Relaxed structures: Pm-3m RbHgF3(100) on Fm-3m MgS(100)

5 cells of RbHgF3(100) on 8 of MgS(100), with [02-1] along [001]; the film is strained by +2.3% and +2.3% in the plane and −1.5% along its normal. The learned potential PET-MAD placed the film on the substrate, for up to three pairs of terminations. DFT then relaxed up to 6 Å on each side of the interface, with the rest of the substrate held and the rest of the film rigid, and the same atoms of each slab alone.

The interface (75 F, 25 Hg, 56 Mg, 25 Rb and 56 S atoms), relaxed in r2SCAN+rVV10:
237
Lattice="7.3259 7.3259 0 -7.3259 7.3259 0 0 0 51.2" pbc="T T F"
S -1.833 5.491 6.68
S 1.83 5.491 6.68
S -5.496 9.154 6.68
S -1.833 9.154 6.68
S 1.83 9.153 6.68
S 5.493 9.153 6.68
S -1.833 12.817 6.68
S 1.83 12.817 6.68
Mg -0.003 3.662 6.864
Mg 3.66 3.662 6.864
Mg -3.666 7.325 6.864
Mg -0.003 7.325 6.864
Mg 3.66 7.325 6.864
Mg 7.323 7.325 6.864
Mg -0.003 10.988 6.864
Mg 3.66 10.988 6.864
Mg -1.832 1.831 9.291
Mg 1.831 1.831 9.291
Mg -5.495 5.494 9.291
Mg -1.832 5.494 9.291
Mg 1.831 5.494 9.291
Mg 5.494 5.494 9.291
Mg -1.832 9.156 9.291
Mg 1.831 9.156 9.291
S -0.001 3.66 9.371
S -3.664 7.323 9.371
S -0.001 7.323 9.371
S 3.662 7.323 9.371
S -3.664 10.986 9.371
S -0.001 10.986 9.371
S 3.662 10.986 9.371
S -0.001 14.649 9.371
Mg 0 0 11.935
S -1.831 1.832 11.935
S 1.831 1.831 11.935
Mg -3.663 3.663 11.935
Mg 0 3.663 11.935
Mg 3.663 3.663 11.935
S -5.494 5.494 11.935
S -1.831 5.494 11.935
S 1.831 5.494 11.935
S 5.494 5.494 11.935
Mg -3.663 7.326 11.935
Mg 0 7.326 11.935
Mg 3.663 7.326 11.935
S -1.832 9.157 11.935
S 1.831 9.157 11.935
Mg 0 10.989 11.935
S 0 0 14.525
Mg -1.832 1.832 14.525
Mg 1.831 1.831 14.525
S -3.663 3.663 14.525
S 0 3.663 14.525
S 3.663 3.663 14.525
Mg -5.494 5.494 14.525
Mg -1.831 5.494 14.525
Mg 1.831 5.494 14.525
Mg 5.494 5.494 14.525
S -3.663 7.326 14.525
S 0 7.326 14.525
S 3.663 7.326 14.525
Mg -1.832 9.157 14.525
Mg 1.831 9.157 14.525
S 0 10.989 14.525
Mg 0 0 17.116
S -1.831 1.832 17.116
S 1.831 1.831 17.116
Mg -3.663 3.663 17.116
Mg 0 3.663 17.116
Mg 3.663 3.663 17.116
S -5.494 5.494 17.116
S -1.831 5.494 17.116
S 1.831 5.494 17.116
S 5.494 5.494 17.116
Mg -3.663 7.326 17.116
Mg 0 7.326 17.116
Mg 3.663 7.326 17.116
S -1.832 9.157 17.116
S 1.831 9.157 17.116
Mg 0 10.989 17.116
Mg -1.813 5.512 19.622
S -0.023 0.067 19.721
S 3.614 3.642 19.734
S -3.635 3.664 19.736
Mg 1.841 5.46 19.667
Mg 5.48 5.497 19.703
S -3.644 7.326 19.702
S 0.058 7.273 19.744
Mg -5.488 9.134 19.669
Mg -1.798 9.143 19.745
Mg 1.806 9.178 19.665
Mg 5.46 9.153 19.663
S 0.021 10.989 19.683
S -0.008 3.644 19.788
Mg -5.502 5.522 19.756
S 3.606 7.354 19.752
S 5.437 5.531 22.146
S -5.49 5.576 22.239
S -1.736 9.108 22.216
S -1.767 5.506 22.266
Mg -3.758 3.81 22.387
Mg 3.647 7.218 22.447
Mg -3.613 7.354 22.401
S -5.454 9.192 22.425
S 1.882 9.175 22.377
S 5.418 9.206 22.409
Mg -3.395 10.894 22.434
Mg -0.095 11.145 22.36
Mg -0.073 14.519 22.396
Mg -0.01 3.582 22.48
S 1.756 5.445 22.497
Mg 0.038 7.426 22.545
F -3.628 3.932 24.309
F 7.066 7.335 24.297
F -3.162 10.948 24.32
F -0.081 11.285 24.255
F -0.109 3.588 24.43
F 3.613 7.117 24.364
F -3.476 7.316 24.354
F 0.077 7.428 24.5
Hg -1.684 5.608 24.608
Hg -5.585 8.495 24.747
Hg 1.427 9.645 24.726
Hg 2.24 4.872 24.774
Hg 4.989 9.071 24.76
Rb -1.545 12.958 26.003
F 2.267 2.902 26.083
F 3.023 9.449 26.219
Rb -2.521 9.141 26.442
F -5.621 7.383 26.649
F -1.553 5.648 26.687
F 0.214 10.03 26.695
F 3.004 5.302 26.753
F 5.402 8.555 26.754
Rb -4.482 4.761 26.95
Rb 1.502 7.476 27.221
Rb -0.013 3.081 27.288
F -0.659 0.887 28.938
F 2.272 2.353 28.938
F -2.124 3.818 28.938
Hg 3.004 4.55 28.938
F 0.807 5.283 28.938
Hg -1.391 6.015 28.938
F -3.589 6.748 28.938
F 3.737 6.748 28.938
Hg -5.787 7.481 28.938
F -0.659 8.213 28.938
Hg 4.47 8.946 28.938
F 2.272 9.678 28.938
Hg 0.074 10.411 28.938
F -2.124 11.144 28.938
F 0.807 12.609 28.938
Rb 0.074 3.085 31.169
Rb -4.322 4.55 31.169
F 3.004 4.55 31.169
F -1.391 6.015 31.169
Rb 5.935 6.015 31.169
F -5.787 7.481 31.169
Rb 1.539 7.481 31.169
Rb -2.856 8.946 31.169
F 4.47 8.946 31.169
F 0.074 10.411 31.169
F -0.659 0.887 33.401
F 2.272 2.353 33.401
F -2.124 3.818 33.401
Hg 3.004 4.55 33.401
F 0.807 5.283 33.401
Hg -1.391 6.015 33.401
F -3.589 6.748 33.401
F 3.737 6.748 33.401
Hg -5.787 7.481 33.401
F -0.659 8.213 33.401
Hg 4.47 8.946 33.401
F 2.272 9.678 33.401
Hg 0.074 10.411 33.401
F -2.124 11.144 33.401
F 0.807 12.609 33.401
Rb 0.074 3.085 35.632
Rb -4.322 4.55 35.632
F 3.004 4.55 35.632
F -1.391 6.015 35.632
Rb 5.935 6.015 35.632
F -5.787 7.481 35.632
Rb 1.539 7.481 35.632
Rb -2.856 8.946 35.632
F 4.47 8.946 35.632
F 0.074 10.411 35.632
F -0.659 0.887 37.864
F 2.272 2.353 37.864
F -2.124 3.818 37.864
Hg 3.004 4.55 37.864
F 0.807 5.283 37.864
Hg -1.391 6.015 37.864
F -3.589 6.748 37.864
F 3.737 6.748 37.864
Hg -5.787 7.481 37.864
F -0.659 8.213 37.864
Hg 4.47 8.946 37.864
F 2.272 9.678 37.864
Hg 0.074 10.411 37.864
F -2.124 11.144 37.864
F 0.807 12.609 37.864
Rb 0.066 3.082 39.961
Rb -4.33 4.547 39.961
Rb 5.926 6.012 39.961
Rb 1.531 7.477 39.961
Rb -2.865 8.942 39.961
F 3.003 4.553 40.091
F -1.392 6.018 40.091
F -5.788 7.484 40.091
F 4.468 8.949 40.091
F 0.073 10.414 40.091
F -0.671 0.883 42.189
F 2.255 2.359 42.184
F -2.141 3.824 42.184
F 0.794 5.279 42.189
F -3.601 6.744 42.189
F 3.72 6.755 42.184
F -0.676 8.22 42.184
F 2.259 9.674 42.189
F -2.136 11.139 42.189
F 0.789 12.616 42.184
Hg 2.995 4.555 42.321
Hg -1.4 6.02 42.321
Hg -5.796 7.485 42.321
Hg 4.46 8.95 42.321
Hg 0.065 10.415 42.321
Rb 0.06 3.085 44.003
Rb -4.335 4.55 44.003
Rb 5.921 6.016 44.003
Rb 1.525 7.481 44.003
Rb -2.87 8.946 44.003
F 2.98 4.567 44.494
F -1.416 6.033 44.494
F -5.811 7.498 44.494
F 4.445 8.963 44.494
F 0.049 10.428 44.494

The strained slab of Pm-3m RbHgF3(100) alone (75 F, 25 Hg and 25 Rb atoms), relaxed in r2SCAN+rVV10:
125
Lattice="7.3259 7.3259 0 -7.3259 7.3259 0 0 0 33.6" pbc="T T F"
F -2.241 3.69 6.538
F -0.022 12.992 6.841
Hg -1.777 5.633 7.024
Hg 2.843 4.536 7.058
F 0.901 5.116 7.054
F -4.459 5.823 7.089
Hg 4.628 8.921 7.146
Hg 1.009 11.301 7.138
F -2.557 11.305 7.173
F -0.449 1.297 7.253
Hg -5.813 7.544 7.258
F -1.326 7.57 7.286
F 2.186 9.68 7.279
F 3.725 7.056 7.396
F -4.984 9.488 7.757
Rb 1.439 7.394 9.235
Rb -2.593 9.26 9.241
F 0.071 10.592 9.245
F -1.477 5.539 9.334
F 4.592 9.463 9.337
F 2.913 4.859 9.38
Rb 5.809 5.92 9.404
F -6.068 6.862 9.398
Rb 0.132 3.133 9.508
Rb -4.242 4.569 9.803
F -0.658 0.884 11.535
F 2.272 2.349 11.535
F -2.123 3.814 11.535
Hg 3.005 4.547 11.535
F 0.807 5.279 11.535
Hg -1.391 6.012 11.535
F -3.588 6.744 11.535
F 3.738 6.744 11.535
Hg -5.786 7.477 11.535
F -0.658 8.21 11.535
Hg 4.47 8.942 11.535
F 2.272 9.675 11.535
Hg 0.075 10.407 11.535
F -2.123 11.14 11.535
F 0.807 12.605 11.535
Rb 0.075 3.082 13.766
Rb -4.321 4.547 13.766
F 3.005 4.547 13.766
F -1.391 6.012 13.766
Rb 5.935 6.012 13.766
F -5.786 7.477 13.766
Rb 1.54 7.477 13.766
Rb -2.856 8.942 13.766
F 4.47 8.942 13.766
F 0.075 10.407 13.766
F -0.658 0.884 15.998
F 2.272 2.349 15.998
F -2.123 3.814 15.998
Hg 3.005 4.547 15.998
F 0.807 5.279 15.998
Hg -1.391 6.012 15.998
F -3.588 6.744 15.998
F 3.738 6.744 15.998
Hg -5.786 7.477 15.998
F -0.658 8.21 15.998
Hg 4.47 8.942 15.998
F 2.272 9.675 15.998
Hg 0.075 10.407 15.998
F -2.123 11.14 15.998
F 0.807 12.605 15.998
Rb 0.075 3.082 18.229
Rb -4.321 4.547 18.229
F 3.005 4.547 18.229
F -1.391 6.012 18.229
Rb 5.935 6.012 18.229
F -5.786 7.477 18.229
Rb 1.54 7.477 18.229
Rb -2.856 8.942 18.229
F 4.47 8.942 18.229
F 0.075 10.407 18.229
F -0.658 0.884 20.461
F 2.272 2.349 20.461
F -2.123 3.814 20.461
Hg 3.005 4.547 20.461
F 0.807 5.279 20.461
Hg -1.391 6.012 20.461
F -3.588 6.744 20.461
F 3.738 6.744 20.461
Hg -5.786 7.477 20.461
F -0.658 8.21 20.461
Hg 4.47 8.942 20.461
F 2.272 9.675 20.461
Hg 0.075 10.407 20.461
F -2.123 11.14 20.461
F 0.807 12.605 20.461
Rb 0.066 3.078 22.558
Rb -4.329 4.543 22.558
Rb 5.927 6.009 22.558
Rb 1.532 7.474 22.558
Rb -2.864 8.939 22.558
F 3.004 4.55 22.688
F -1.391 6.015 22.688
F -5.787 7.48 22.688
F 4.469 8.945 22.688
F 0.074 10.41 22.688
F -0.67 0.88 24.786
F 2.255 2.356 24.781
F -2.14 3.821 24.781
F 0.795 5.275 24.786
F -3.6 6.74 24.786
F 3.721 6.751 24.781
F -0.675 8.216 24.781
F 2.26 9.671 24.786
F -2.135 11.136 24.786
F 0.79 12.612 24.781
Hg 2.996 4.551 24.918
Hg -1.4 6.016 24.918
Hg -5.795 7.481 24.918
Hg 4.461 8.947 24.918
Hg 0.065 10.412 24.918
Rb 0.061 3.082 26.6
Rb -4.335 4.547 26.6
Rb 5.922 6.012 26.6
Rb 1.526 7.477 26.6
Rb -2.869 8.942 26.6
F 2.981 4.564 27.091
F -1.415 6.029 27.091
F -5.811 7.494 27.091
F 4.446 8.959 27.091
F 0.05 10.424 27.091

The interface (75 F, 25 Hg, 56 Mg, 25 Rb and 56 S atoms), relaxed in r2SCAN+rVV10:
237
Lattice="7.3259 7.3259 0 -7.3259 7.3259 0 0 0 51.2" pbc="T T F"
S -1.833 5.491 6.549
S 1.83 5.491 6.549
S -5.496 9.154 6.549
S -1.833 9.154 6.549
S 1.83 9.153 6.549
S 5.493 9.153 6.549
S -1.833 12.817 6.549
S 1.83 12.817 6.549
Mg -0.003 3.662 6.733
Mg 3.66 3.662 6.733
Mg -3.666 7.325 6.733
Mg -0.003 7.325 6.733
Mg 3.66 7.325 6.733
Mg 7.323 7.325 6.733
Mg -0.003 10.988 6.733
Mg 3.66 10.988 6.733
Mg -1.832 1.831 9.16
Mg 1.831 1.831 9.16
S -0.001 3.66 9.24
Mg -5.495 5.494 9.16
Mg -1.832 5.494 9.16
Mg 1.831 5.494 9.16
Mg 5.494 5.494 9.16
S -3.664 7.323 9.24
S -0.001 7.323 9.24
S 3.662 7.323 9.24
Mg -1.832 9.156 9.16
Mg 1.831 9.156 9.16
S -3.664 10.986 9.24
S -0.001 10.986 9.24
S 3.662 10.986 9.24
S -0.001 14.649 9.24
Mg 0 0 11.804
S -1.831 1.832 11.804
S 1.831 1.831 11.804
Mg -3.663 3.663 11.804
Mg 0 3.663 11.804
Mg 3.663 3.663 11.804
S -5.494 5.494 11.804
S -1.831 5.494 11.804
S 1.831 5.494 11.804
S 5.494 5.494 11.804
Mg -3.663 7.326 11.804
Mg 0 7.326 11.804
Mg 3.663 7.326 11.804
S -1.832 9.157 11.804
S 1.831 9.157 11.804
Mg 0 10.989 11.804
S 0 0 14.394
Mg -1.832 1.832 14.394
Mg 1.831 1.831 14.394
S -3.663 3.663 14.394
S 0 3.663 14.394
S 3.663 3.663 14.394
Mg -5.494 5.494 14.394
Mg -1.831 5.494 14.394
Mg 1.831 5.494 14.394
Mg 5.494 5.494 14.394
S -3.663 7.326 14.394
S 0 7.326 14.394
S 3.663 7.326 14.394
Mg -1.832 9.157 14.394
Mg 1.831 9.157 14.394
S 0 10.989 14.394
Mg 0 0 16.984
S -1.831 1.832 16.984
S 1.831 1.831 16.984
Mg -3.663 3.663 16.984
Mg 0 3.663 16.984
Mg 3.663 3.663 16.984
S -5.494 5.494 16.984
S -1.831 5.494 16.984
S 1.831 5.494 16.984
S 5.494 5.494 16.984
Mg -3.663 7.326 16.984
Mg 0 7.326 16.984
Mg 3.663 7.326 16.984
S -1.832 9.157 16.984
S 1.831 9.157 16.984
Mg 0 10.989 16.984
S -0.005 3.679 19.495
S -7.31 7.326 19.495
S 3.66 7.321 19.508
S 3.658 10.99 19.516
S 3.656 3.682 19.643
Mg -5.491 5.491 19.643
Mg 1.826 5.506 19.638
Mg -1.853 5.558 19.642
S -0.01 7.317 19.645
Mg 1.769 9.147 19.637
Mg -5.437 9.178 19.634
Mg 5.497 9.151 19.559
S 0.013 10.992 19.64
Mg -1.819 12.764 19.63
S -3.678 7.33 19.653
Mg -1.834 9.165 19.684
Mg 0.031 0.033 21.906
Mg -0.049 3.682 21.898
Mg 3.693 7.316 21.932
Mg 3.667 10.934 21.942
S -1.808 1.811 22.125
S -1.839 9.173 22.24
S 1.733 1.888 22.279
S -1.873 5.394 22.311
S -5.498 5.503 22.301
S 1.81 5.519 22.291
S 5.524 5.582 22.257
S 1.917 9.135 22.27
Mg 3.688 3.749 22.465
Mg -0.075 7.274 22.486
Mg -3.743 7.398 22.478
Mg 0.063 10.953 22.482
F 3.683 3.89 24.46
F -0.139 7.22 24.488
F -3.863 7.455 24.469
F 0.164 10.933 24.496
F 4.784 9.507 24.98
Rb 0.973 3.454 25.122
Rb -3.414 4.831 25.221
Rb -0.561 13.615 25.168
Rb 2.439 7.967 25.256
Rb -1.931 9.245 25.348
F 0.375 1.172 26.544
Hg 3.846 4.796 26.631
Hg -4.814 7.789 26.61
F 1.718 5.654 26.674
Hg -0.479 6.436 26.659
Hg 0.885 10.778 26.701
F 1.687 12.95 26.698
F -1.135 4.297 26.811
F 4.579 6.932 26.805
Hg 5.345 9.295 26.922
F -1.299 11.516 27.01
F -2.682 7.038 27.118
F 0.257 8.584 27.11
F -4.231 9.974 27.058
F 2.986 10.101 27.186
F -1.45 1.774 28.907
F 3.657 4.934 28.928
F -0.264 6.267 28.935
F -5.044 7.637 28.914
F 0.819 11.055 28.958
Rb 1.011 3.48 29.107
Rb -3.62 5.018 29.112
Rb 2.305 7.664 29.113
Rb -2.002 9.334 29.149
Rb -0.467 13.638 29.119
F 0.194 1.226 31.138
F -1.271 4.156 31.138
Hg 3.857 4.889 31.138
F 1.66 5.622 31.138
Hg -0.538 6.354 31.138
F -2.736 7.087 31.138
F 4.59 7.087 31.138
Hg -4.934 7.819 31.138
F 0.195 8.552 31.138
Hg 5.323 9.284 31.138
F -4.201 10.017 31.138
F 3.125 10.017 31.138
Hg 0.927 10.75 31.138
F -1.271 11.482 31.138
F 1.66 12.947 31.138
Rb 0.927 3.424 33.369
Rb -3.469 4.889 33.369
F 3.857 4.889 33.369
F -0.538 6.354 33.369
F -4.934 7.819 33.369
Rb 2.392 7.819 33.369
Rb -2.003 9.284 33.369
F 5.323 9.284 33.369
F 0.927 10.75 33.369
Rb -0.538 13.68 33.369
F 0.194 1.226 35.601
F -1.271 4.156 35.601
Hg 3.857 4.889 35.601
F 1.66 5.622 35.601
Hg -0.538 6.354 35.601
F -2.736 7.087 35.601
F 4.59 7.087 35.601
Hg -4.934 7.819 35.601
F 0.195 8.552 35.601
Hg 5.323 9.284 35.601
F -4.201 10.017 35.601
F 3.125 10.017 35.601
Hg 0.927 10.75 35.601
F -1.271 11.482 35.601
F 1.66 12.947 35.601
Rb 0.927 3.424 37.832
Rb -3.469 4.889 37.832
F 3.857 4.889 37.832
F -0.538 6.354 37.832
F -4.934 7.819 37.832
Rb 2.392 7.819 37.832
Rb -2.003 9.284 37.832
F 5.323 9.284 37.832
F 0.927 10.75 37.832
Rb -0.538 13.68 37.832
F 0.194 1.226 40.064
F -1.271 4.156 40.064
Hg 3.857 4.889 40.064
F 1.66 5.622 40.064
Hg -0.538 6.354 40.064
F -2.736 7.087 40.064
F 4.59 7.087 40.064
Hg -4.934 7.819 40.064
F 0.195 8.552 40.064
Hg 5.323 9.284 40.064
F -4.201 10.017 40.064
F 3.125 10.017 40.064
Hg 0.927 10.75 40.064
F -1.271 11.482 40.064
F 1.66 12.947 40.064
F 3.851 4.886 42.274
F -0.545 6.351 42.274
F -4.94 7.816 42.274
F 5.316 9.281 42.274
F 0.92 10.746 42.274
Rb 0.919 3.421 42.36
Rb -3.476 4.887 42.36
Rb 2.385 7.817 42.36
Rb -2.011 9.282 42.36
Rb -0.546 13.678 42.36
F 0.184 1.227 44.455
F -1.284 4.156 44.462
Hg 3.846 4.892 44.54
F 1.649 5.622 44.455
Hg -0.55 6.357 44.54
F -2.746 7.087 44.455
F 4.576 7.087 44.462
Hg -4.945 7.822 44.54
F 0.181 8.552 44.462
Hg 5.311 9.287 44.54
F -4.214 10.017 44.462
F 3.114 10.018 44.455
Hg 0.915 10.753 44.54
F -1.281 11.483 44.455
F 1.646 12.948 44.462

The strained slab of Pm-3m RbHgF3(100) alone (75 F, 25 Hg and 25 Rb atoms), relaxed in r2SCAN+rVV10:
125
Lattice="7.3259 7.3259 0 -7.3259 7.3259 0 0 0 33.6" pbc="T T F"
F 3.963 4.431 6.813
F 4.505 9.626 6.827
F -0.485 6.825 6.872
F -4.425 7.837 6.856
F 0.608 10.585 6.882
Rb 1.182 3.444 7.236
Rb 2.212 8.045 7.25
Rb -0.642 13.345 7.211
Rb -3.419 4.998 7.286
Rb -1.983 9.258 7.263
F 0.122 1.142 8.529
F -1.113 4.117 8.827
F 1.71 5.719 8.91
F 4.584 7.093 8.854
Hg 5.289 9.303 8.857
F 1.613 12.953 8.851
Hg 3.849 4.879 8.958
Hg -0.536 6.384 8.995
Hg -4.956 7.823 8.96
Hg 0.937 10.734 9.028
F -1.322 11.419 9.216
F -4.354 10.05 9.331
F -2.754 7.014 9.361
F 3.112 10.06 9.427
F 0.208 8.566 9.457
F -1.767 1.879 11.118
F 3.842 5.135 11.175
F -0.476 6.019 11.181
F -5.278 7.77 11.151
F 0.887 11.1 11.211
Rb 0.856 3.384 11.323
Rb -3.491 4.883 11.324
Rb 2.442 7.759 11.29
Rb -2 9.354 11.286
Rb -0.578 13.693 11.3
F 0.186 1.224 13.385
F -1.279 4.154 13.385
Hg 3.849 4.887 13.385
F 1.651 5.62 13.385
Hg -0.546 6.352 13.385
F -2.744 7.085 13.385
F 4.582 7.085 13.385
Hg -4.942 7.817 13.385
F 0.186 8.55 13.385
Hg 5.314 9.282 13.385
F -4.209 10.015 13.385
F 3.117 10.015 13.385
Hg 0.919 10.748 13.385
F -1.279 11.48 13.385
F 1.652 12.945 13.385
Rb 0.919 3.422 15.616
Rb -3.477 4.887 15.616
F 3.849 4.887 15.616
F -0.546 6.352 15.616
F -4.942 7.817 15.616
Rb 2.384 7.817 15.616
Rb -2.011 9.282 15.616
F 5.314 9.282 15.616
F 0.919 10.748 15.616
Rb -0.546 13.678 15.616
F 0.186 1.224 17.848
F -1.279 4.154 17.848
Hg 3.849 4.887 17.848
F 1.651 5.62 17.848
Hg -0.546 6.352 17.848
F -2.744 7.085 17.848
F 4.582 7.085 17.848
Hg -4.942 7.817 17.848
F 0.186 8.55 17.848
Hg 5.314 9.282 17.848
F -4.209 10.015 17.848
F 3.117 10.015 17.848
Hg 0.919 10.748 17.848
F -1.279 11.48 17.848
F 1.652 12.945 17.848
Rb 0.919 3.422 20.079
Rb -3.477 4.887 20.079
F 3.849 4.887 20.079
F -0.546 6.352 20.079
F -4.942 7.817 20.079
Rb 2.384 7.817 20.079
Rb -2.011 9.282 20.079
F 5.314 9.282 20.079
F 0.919 10.748 20.079
Rb -0.546 13.678 20.079
F 0.186 1.224 22.311
F -1.279 4.154 22.311
Hg 3.849 4.887 22.311
F 1.651 5.62 22.311
Hg -0.546 6.352 22.311
F -2.744 7.085 22.311
F 4.582 7.085 22.311
Hg -4.942 7.817 22.311
F 0.186 8.55 22.311
Hg 5.314 9.282 22.311
F -4.209 10.015 22.311
F 3.117 10.015 22.311
Hg 0.919 10.748 22.311
F -1.279 11.48 22.311
F 1.652 12.945 22.311
F 3.843 4.883 24.521
F -0.553 6.349 24.521
F -4.948 7.814 24.521
F 5.308 9.279 24.521
F 0.912 10.744 24.521
Rb 0.911 3.419 24.608
Rb -3.484 4.884 24.608
Rb 2.377 7.815 24.608
Rb -2.019 9.28 24.608
Rb -0.554 13.675 24.608
F 0.176 1.225 26.702
F -1.292 4.154 26.709
F 1.641 5.62 26.702
F -2.755 7.085 26.702
F 4.568 7.085 26.709
F 0.173 8.55 26.709
F -4.223 10.015 26.709
F 3.106 10.016 26.702
F -1.289 11.481 26.702
F 1.638 12.945 26.709
Hg 3.838 4.89 26.787
Hg -0.558 6.355 26.787
Hg -4.953 7.82 26.787
Hg 5.303 9.285 26.787
Hg 0.907 10.751 26.787
